Relaxed structures from a DFT study of interstitial Cu at the As core of the Lomer edge dislocation in GaAs (F-43m)

They can include metastable forms and reference structures, such as a clean host or a free molecule. Learned potentials proposed many of the starting structures, and made any amorphous part.

The defect in the dipole's cell (As280CuGa280, charge -1), relaxed in r2SCAN:
561
Lattice="19.9079 -20.1493 -2.0116 19.9108 20.1493 1.9971 0 0 16.0337" pbc="T T T"
Ga 32.642 -6.465 -0.054
As 30.632 -4.989 -0.073
Ga 19.945 -18.002 -0.007
As 22.04 -16.566 -0.008
As 18.067 -16.511 -0.007
Ga 24.431 -12.285 -0.009
Ga 20.441 -12.248 -0.007
Ga 16.547 -12.139 -0.005
Ga 12.625 -11.989 -0.004
As 26.51 -10.889 -0.011
As 18.534 -10.75 -0.006
As 22.455 -10.81 -0.009
As 10.614 -10.676 -0.004
As 14.633 -10.685 -0.004
Ga 8.638 -6.678 -0.004
Ga 12.604 -6.677 -0.004
Ga 16.506 -6.564 -0.004
Ga 20.386 -6.465 -0.005
Ga 24.399 -6.467 -0.008
Ga 28.516 -6.415 -0.02
As 10.62 -5.365 -0.004
As 6.732 -5.227 -0.005
As 14.51 -5.226 -0.003
As 18.364 -5.037 -0.005
As 22.341 -5.019 -0.006
As 26.399 -5.001 -0.02
As 34.713 -4.993 -0.015
Ga 9.397 -1.244 -0.004
Ga 11.829 -1.244 -0.003
Ga 5.556 -0.823 -0.002
Ga 15.661 -0.822 -0.004
Ga 1.545 -0.743 -0.001
Ga 19.652 -0.728 0.001
Ga 37.333 -0.7 -0.013
Ga 23.68 -0.643 0.021
Ga 33.243 -0.634 -0.006
Ga 28.041 -0.832 0.253
As 19.56 -19.404 1.997
Ga 18.289 -15.095 1.997
Ga 22.255 -15.142 1.997
As 20.327 -13.672 1.997
As 24.343 -13.739 1.996
As 16.476 -13.516 2
Ga 18.538 -9.356 1.999
Ga 22.462 -9.364 1.996
Ga 26.508 -9.4 1.995
Ga 10.618 -9.334 2.001
Ga 14.628 -9.338 2
As 8.609 -8.019 2.001
As 12.627 -8.019 2.001
As 16.58 -7.936 2
As 20.48 -7.894 1.998
As 24.475 -7.931 1.995
As 28.529 -7.899 1.994
Ga 10.623 -4.033 2.001
Ga 6.851 -3.867 2
Ga 14.397 -3.865 2.001
Ga 18.183 -3.62 1.999
Ga 22.192 -3.575 1.997
Ga 26.38 -3.56 1.994
Ga 30.785 -3.649 1.994
Ga 34.882 -3.532 1.991
As 8.796 -2.518 2
As 12.447 -2.515 2.002
As 28.677 -2.417 1.992
As 5.13 -2.215 2.002
As 16.119 -2.213 1.999
As 20.069 -2.137 1.998
As 24.139 -2.1 1.997
As 32.896 -2.065 1.992
As 37.026 -2.124 1.991
Cu 26.612 0.097 1.995
Ga 8.178 1.908 2.002
Ga 13.02 1.911 1.999
Ga 4.05 2.097 2.003
Ga 17.123 2.112 1.998
Ga 21.107 2.182 1.997
Ga 35.913 2.207 1.991
Ga 24.783 2.473 1.995
Ga 28.732 2.597 1.993
Ga 32.246 2.701 1.993
As 10.599 3.107 2.001
As 6.234 3.465 2.002
As 14.949 3.476 1.999
As 19.023 3.609 1.998
As 22.817 3.86 1.996
As 26.713 3.914 1.994
As 34.275 3.941 1.992
As 30.455 4.239 1.993
Ga 8.596 7.713 2
Ga 12.627 7.712 1.998
Ga 16.699 7.866 1.998
Ga 20.668 7.94 1.996
Ga 24.587 8.011 1.994
Ga 28.509 8.168 1.993
As 10.615 9.232 1.998
As 14.627 9.255 1.996
As 18.661 9.362 1.997
As 22.602 9.403 1.995
As 26.5 9.47 1.994
Ga 24.649 13.583 1.993
Ga 16.776 13.677 1.995
Ga 20.782 13.673 1.996
As 18.835 15.119 1.997
As 22.794 15.111 1.996
Ga 28.045 -0.834 3.734
As 25.362 1.056 3.901
Ga 19.948 -18.004 4.002
As 22.042 -16.566 4.001
As 18.072 -16.512 4.002
Ga 24.431 -12.285 4
Ga 20.441 -12.248 4.002
Ga 16.547 -12.14 4.005
Ga 12.624 -11.992 4.001
As 26.511 -10.889 4.001
As 18.534 -10.751 4.004
As 22.455 -10.811 4.001
As 10.614 -10.677 4.005
As 14.632 -10.687 4.003
Ga 8.638 -6.678 4.005
Ga 12.605 -6.677 4.005
Ga 16.506 -6.565 4.005
Ga 20.386 -6.465 4
Ga 24.4 -6.467 3.998
Ga 32.643 -6.466 4.041
Ga 28.516 -6.415 4.007
As 10.621 -5.365 4.005
As 6.733 -5.226 4.005
As 14.51 -5.226 4.006
As 18.364 -5.037 4.003
As 22.341 -5.019 3.999
As 26.4 -5.001 4.008
As 34.712 -4.992 3.998
Ga 9.397 -1.243 4.004
Ga 11.83 -1.244 4.006
Ga 5.557 -0.823 4.007
Ga 15.661 -0.822 4.002
Ga 1.546 -0.742 4.008
Ga 19.652 -0.727 3.995
Ga 37.333 -0.699 3.994
Ga 23.68 -0.644 3.973
Ga 33.244 -0.634 3.99
As 7.751 0.527 4.006
As 13.465 0.531 4.002
As 3.68 0.694 4.008
As 17.518 0.708 3.998
As 21.519 0.773 3.992
As 35.439 0.813 3.993
As 29.319 1.253 3.974
As 31.803 1.347 3.991
Ga 10.605 4.632 4.006
Ga 6.397 4.907 4.007
Ga 14.808 4.914 4.006
Ga 18.85 5.026 4.007
Ga 22.755 5.163 4.043
Ga 26.671 5.302 3.983
Ga 34.372 5.308 3.997
Ga 30.508 5.555 3.986
As 8.574 6.21 4.006
As 12.635 6.213 4.006
As 16.768 6.42 4.006
As 20.735 6.553 4.023
As 24.654 6.639 4.002
As 28.508 6.836 3.998
As 32.52 6.821 3.994
Ga 10.632 10.73 4.005
Ga 14.65 10.736 4.005
Ga 18.679 10.796 4.005
Ga 22.611 10.792 4.002
Ga 26.516 10.814 3.998
As 12.655 12.241 4.005
As 16.675 12.223 4.004
As 24.566 12.216 3.999
As 20.672 12.252 4.002
Ga 19.037 16.55 4.002
Ga 22.994 16.523 4
As 21.11 18.001 4.001
As 30.633 -4.991 4.06
As 28.25 -2.026 5.935
As 19.552 -19.406 6.005
Ga 18.29 -15.096 6.006
Ga 22.255 -15.143 6.005
As 20.328 -13.672 6.006
As 24.344 -13.739 6.005
As 16.476 -13.518 6.009
Ga 18.538 -9.354 6.007
Ga 22.461 -9.362 6.005
Ga 26.504 -9.401 6.007
Ga 10.619 -9.335 6.009
Ga 14.626 -9.341 6.009
As 8.611 -8.018 6.01
As 12.627 -8.019 6.009
As 16.578 -7.937 6.009
As 20.479 -7.892 6.005
As 24.473 -7.928 6.005
As 28.521 -7.898 6.015
Ga 10.619 -4.032 6.009
Ga 6.847 -3.865 6.009
Ga 14.392 -3.865 6.01
Ga 18.169 -3.621 6.006
Ga 22.154 -3.571 5.995
Ga 26.248 -3.509 5.986
Ga 34.83 -3.525 5.995
Ga 30.529 -3.388 5.99
As 8.794 -2.515 6.009
As 12.443 -2.516 6.01
As 5.124 -2.215 6.01
As 16.113 -2.213 6.005
As 20.052 -2.137 5.997
As 24.078 -2.084 5.974
As 36.993 -2.119 5.997
As 32.83 -2.032 5.995
Ga 8.181 1.908 6.011
Ga 13.039 1.909 6.008
Ga 4.052 2.097 6.013
Ga 17.161 2.105 6.007
Ga 21.164 2.164 6.003
Ga 35.921 2.204 5.996
Ga 25.047 2.287 5.999
Ga 28.773 2.619 5.964
Ga 32.263 2.679 5.998
As 10.607 3.105 6.01
As 6.237 3.464 6.011
As 14.975 3.47 6.009
As 19.071 3.598 6.008
As 22.997 3.708 6.015
As 26.773 3.928 5.99
As 34.283 3.935 6.002
As 30.498 4.243 5.985
Ga 8.597 7.713 6.011
Ga 12.629 7.712 6.013
Ga 16.701 7.866 6.013
Ga 20.666 7.945 6.028
Ga 24.594 8.012 6.006
Ga 28.509 8.168 6.001
As 10.616 9.231 6.013
As 14.629 9.255 6.014
As 18.66 9.366 6.019
As 22.606 9.402 6.008
As 26.503 9.473 6.005
Ga 24.65 13.584 6.004
Ga 16.776 13.679 6.011
Ga 20.782 13.673 6.008
As 18.835 15.12 6.007
As 22.795 15.112 6.005
Ga 19.946 -18.005 8.01
As 22.04 -16.568 8.009
As 18.07 -16.513 8.01
Ga 24.429 -12.286 8.01
Ga 20.441 -12.247 8.01
Ga 16.548 -12.139 8.012
Ga 12.622 -11.998 8.013
As 26.508 -10.89 8.011
As 22.455 -10.809 8.01
As 10.616 -10.678 8.013
As 14.63 -10.691 8.013
As 18.535 -10.749 8.012
Ga 8.636 -6.676 8.013
Ga 12.602 -6.677 8.013
Ga 16.502 -6.566 8.013
Ga 20.38 -6.462 8.007
Ga 24.386 -6.457 8.005
Ga 28.472 -6.379 8.006
Ga 32.583 -6.39 8.008
As 10.619 -5.364 8.013
As 6.731 -5.224 8.013
As 14.507 -5.226 8.014
As 18.358 -5.035 8.011
As 22.328 -5.009 8.003
As 26.364 -4.965 8
As 34.687 -4.972 8.004
As 30.531 -4.865 8.007
Ga 9.401 -1.24 8.012
Ga 11.835 -1.242 8.014
Ga 5.553 -0.823 8.015
Ga 15.682 -0.822 8.01
Ga 1.539 -0.743 8.016
Ga 19.698 -0.736 8.005
Ga 23.739 -0.689 7.995
Ga 37.319 -0.7 8.002
Ga 27.823 -0.632 7.965
Ga 33.227 -0.628 8
As 7.75 0.526 8.014
As 13.48 0.527 8.011
As 3.676 0.693 8.016
As 17.553 0.699 8.008
As 21.588 0.756 8.002
As 25.615 0.845 7.975
As 35.427 0.816 8.002
As 29.278 1.335 8.003
As 31.767 1.339 8.001
Ga 10.61 4.63 8.015
Ga 6.398 4.907 8.016
Ga 14.823 4.909 8.014
Ga 18.874 5.015 8.014
Ga 22.816 5.085 8.025
Ga 26.681 5.296 7.998
Ga 34.373 5.304 8.007
Ga 30.514 5.55 7.991
As 8.576 6.209 8.015
As 12.645 6.207 8.015
As 16.786 6.412 8.015
As 20.785 6.507 8.019
As 24.663 6.628 8.006
As 28.515 6.831 8.005
As 32.523 6.82 8.001
Ga 10.624 10.727 8.022
Ga 14.659 10.723 8.033
Ga 18.677 10.803 8.019
Ga 22.615 10.792 8.012
Ga 26.519 10.816 8.009
As 12.662 12.216 8.048
As 16.672 12.226 8.018
As 24.568 12.218 8.009
As 20.674 12.252 8.012
Ga 22.985 16.525 8.008
Ga 19.014 16.554 8.009
As 21.096 18.002 8.009
As 19.552 -19.406 10.015
Ga 18.29 -15.096 10.015
Ga 22.254 -15.143 10.013
As 20.327 -13.672 10.014
As 24.342 -13.741 10.012
As 16.476 -13.518 10.015
Ga 18.538 -9.353 10.016
Ga 22.459 -9.358 10.013
Ga 26.498 -9.393 10.011
Ga 10.618 -9.335 10.017
Ga 14.625 -9.341 10.016
As 8.609 -8.018 10.017
As 12.626 -8.019 10.017
As 16.577 -7.937 10.017
As 20.477 -7.888 10.014
As 24.468 -7.919 10.012
As 28.509 -7.878 10.01
Ga 10.618 -4.032 10.018
Ga 6.847 -3.864 10.017
Ga 14.392 -3.864 10.018
Ga 18.168 -3.62 10.015
Ga 22.143 -3.581 10.014
Ga 26.224 -3.515 10.011
Ga 34.821 -3.519 10.009
Ga 30.514 -3.37 10.011
As 8.794 -2.514 10.017
As 12.442 -2.516 10.018
As 5.122 -2.215 10.019
As 16.114 -2.213 10.016
As 20.053 -2.139 10.014
As 24.067 -2.1 10.013
As 36.988 -2.118 10.008
As 28.217 -2.015 10.011
As 32.821 -2.025 10.009
Ga 8.181 1.906 10.019
Ga 13.05 1.905 10.016
Ga 4.05 2.096 10.021
Ga 17.181 2.099 10.014
Ga 21.195 2.149 10.013
Ga 25.127 2.203 10.013
Ga 35.92 2.202 10.008
Ga 28.784 2.671 10.01
Ga 32.254 2.671 10.009
As 10.612 3.101 10.017
As 6.236 3.462 10.019
As 14.99 3.464 10.015
As 19.097 3.586 10.014
As 23.061 3.651 10.013
As 26.766 3.932 10.011
As 34.277 3.928 10.01
As 30.519 4.267 10.01
Ga 8.595 7.711 10.021
Ga 12.63 7.708 10.021
Ga 16.711 7.858 10.022
Ga 20.681 7.926 10.014
Ga 24.6 8.004 10.012
Ga 28.514 8.163 10.01
As 10.614 9.229 10.024
As 14.636 9.243 10.029
As 18.672 9.355 10.016
As 22.611 9.395 10.013
As 26.507 9.468 10.011
Ga 24.646 13.588 10.011
Ga 16.756 13.69 10.015
Ga 20.774 13.678 10.014
As 18.822 15.124 10.014
As 22.788 15.114 10.013
Ga 19.948 -18.004 12.018
As 22.042 -16.567 12.017
As 18.072 -16.512 12.019
Ga 24.428 -12.286 12.015
Ga 20.441 -12.247 12.018
Ga 16.547 -12.139 12.019
Ga 12.624 -11.991 12.025
As 26.507 -10.89 12.012
As 22.454 -10.809 12.016
As 10.614 -10.677 12.021
As 14.632 -10.687 12.022
As 18.534 -10.749 12.019
Ga 8.635 -6.678 12.021
Ga 12.602 -6.677 12.021
Ga 16.503 -6.565 12.02
Ga 20.38 -6.462 12.021
Ga 24.386 -6.457 12.019
Ga 28.473 -6.379 12.015
Ga 32.583 -6.391 12.011
As 10.618 -5.365 12.021
As 6.73 -5.226 12.02
As 14.507 -5.226 12.021
As 18.359 -5.035 12.019
As 22.329 -5.009 12.024
As 26.364 -4.965 12.022
As 34.689 -4.976 12.012
As 30.531 -4.865 12.014
Ga 9.401 -1.24 12.021
Ga 11.835 -1.242 12.023
Ga 5.553 -0.824 12.023
Ga 15.682 -0.822 12.021
Ga 1.539 -0.743 12.025
Ga 19.698 -0.736 12.024
Ga 23.738 -0.689 12.031
Ga 37.32 -0.701 12.013
Ga 33.228 -0.628 12.018
As 7.75 0.526 12.023
As 13.481 0.527 12.021
As 3.676 0.692 12.025
As 17.554 0.699 12.021
As 21.588 0.757 12.025
As 25.615 0.844 12.049
As 35.427 0.816 12.014
As 29.278 1.335 12.018
As 31.767 1.339 12.018
Ga 10.61 4.626 12.021
Ga 6.397 4.905 12.023
Ga 14.824 4.905 12.018
Ga 18.878 5.009 12.016
Ga 22.817 5.085 12.001
Ga 26.681 5.296 12.024
Ga 34.373 5.303 12.012
Ga 30.514 5.55 12.029
As 8.575 6.205 12.022
As 12.644 6.202 12.02
As 16.792 6.402 12.018
As 20.786 6.505 12.008
As 24.664 6.627 12.016
As 28.515 6.831 12.016
As 32.523 6.819 12.02
Ga 10.613 10.743 12.021
Ga 14.639 10.75 12.019
Ga 18.671 10.804 12.012
Ga 22.612 10.793 12.013
Ga 26.517 10.816 12.013
As 16.665 12.232 12.016
As 24.565 12.218 12.013
As 12.63 12.264 12.021
As 20.669 12.254 12.015
Ga 22.982 16.525 12.017
Ga 19.009 16.554 12.019
As 21.092 18.001 12.018
Ga 27.823 -0.632 12.056
As 19.56 -19.405 14.022
Ga 18.289 -15.095 14.023
Ga 22.254 -15.142 14.021
As 20.327 -13.671 14.022
As 24.342 -13.739 14.02
As 16.476 -13.516 14.023
Ga 18.538 -9.355 14.024
Ga 22.461 -9.362 14.021
Ga 26.504 -9.401 14.015
Ga 10.618 -9.334 14.025
Ga 14.628 -9.338 14.025
As 8.608 -8.019 14.026
As 12.627 -8.019 14.025
As 16.58 -7.935 14.025
As 20.479 -7.892 14.024
As 24.473 -7.928 14.019
As 28.521 -7.898 14.006
Ga 10.619 -4.033 14.026
Ga 6.847 -3.866 14.025
Ga 14.392 -3.865 14.026
Ga 18.169 -3.621 14.024
Ga 22.154 -3.571 14.032
Ga 26.247 -3.509 14.036
Ga 34.831 -3.528 14.022
Ga 30.529 -3.386 14.03
As 8.793 -2.516 14.024
As 12.443 -2.517 14.027
As 5.123 -2.216 14.027
As 16.112 -2.214 14.027
As 20.052 -2.137 14.032
As 36.994 -2.121 14.018
As 32.832 -2.033 14.022
Ga 8.18 1.907 14.027
Ga 13.039 1.907 14.024
Ga 4.051 2.096 14.029
Ga 17.162 2.104 14.023
Ga 21.166 2.162 14.025
Ga 35.922 2.204 14.019
Ga 25.048 2.287 14.025
Ga 32.263 2.679 14.021
As 10.607 3.103 14.025
As 6.236 3.463 14.027
As 14.976 3.468 14.024
As 19.074 3.595 14.024
As 22.998 3.707 14.011
As 26.773 3.927 14.031
As 34.283 3.935 14.017
As 30.498 4.243 14.035
Ga 8.594 7.712 14.023
Ga 12.626 7.71 14.019
Ga 16.705 7.86 14.013
Ga 20.666 7.944 13.997
Ga 24.594 8.011 14.016
Ga 28.508 8.167 14.019
As 10.612 9.23 14.018
As 14.631 9.245 14.01
As 18.66 9.365 14.01
As 22.605 9.401 14.015
As 26.503 9.473 14.016
Ga 24.646 13.585 14.018
Ga 16.758 13.685 14.023
Ga 20.773 13.676 14.02
As 18.822 15.123 14.022
As 22.788 15.112 14.02
As 24.077 -2.084 14.052
As 28.249 -2.024 14.087
Ga 28.774 2.619 14.056
As 7.75 0.526 16.031
As 13.465 0.53 16.031
As 3.68 0.693 16.033
As 17.518 0.707 16.031
As 21.519 0.771 16.037
As 35.439 0.812 16.022
As 29.319 1.254 16.045
As 31.803 1.347 16.028
Ga 10.604 4.631 16.028
Ga 6.396 4.907 16.031
Ga 14.809 4.913 16.025
Ga 18.85 5.025 16.022
Ga 22.756 5.162 15.982
Ga 26.671 5.302 16.038
Ga 34.372 5.308 16.021
Ga 30.508 5.555 16.033
As 8.573 6.21 16.029
As 12.635 6.211 16.026
As 16.768 6.419 16.024
As 20.735 6.552 16.003
As 24.654 6.639 16.02
As 28.508 6.836 16.022
As 32.519 6.821 16.026
Ga 10.624 10.727 16.021
Ga 14.658 10.722 16.01
Ga 18.679 10.796 16.021
Ga 22.611 10.791 16.021
Ga 26.516 10.814 16.023
As 12.662 12.217 15.995
As 16.674 12.221 16.023
As 24.565 12.216 16.022
As 20.672 12.252 16.023
Ga 22.984 16.524 16.025
Ga 19.014 16.552 16.027
As 21.096 18 16.026
As 25.363 1.056 16.123
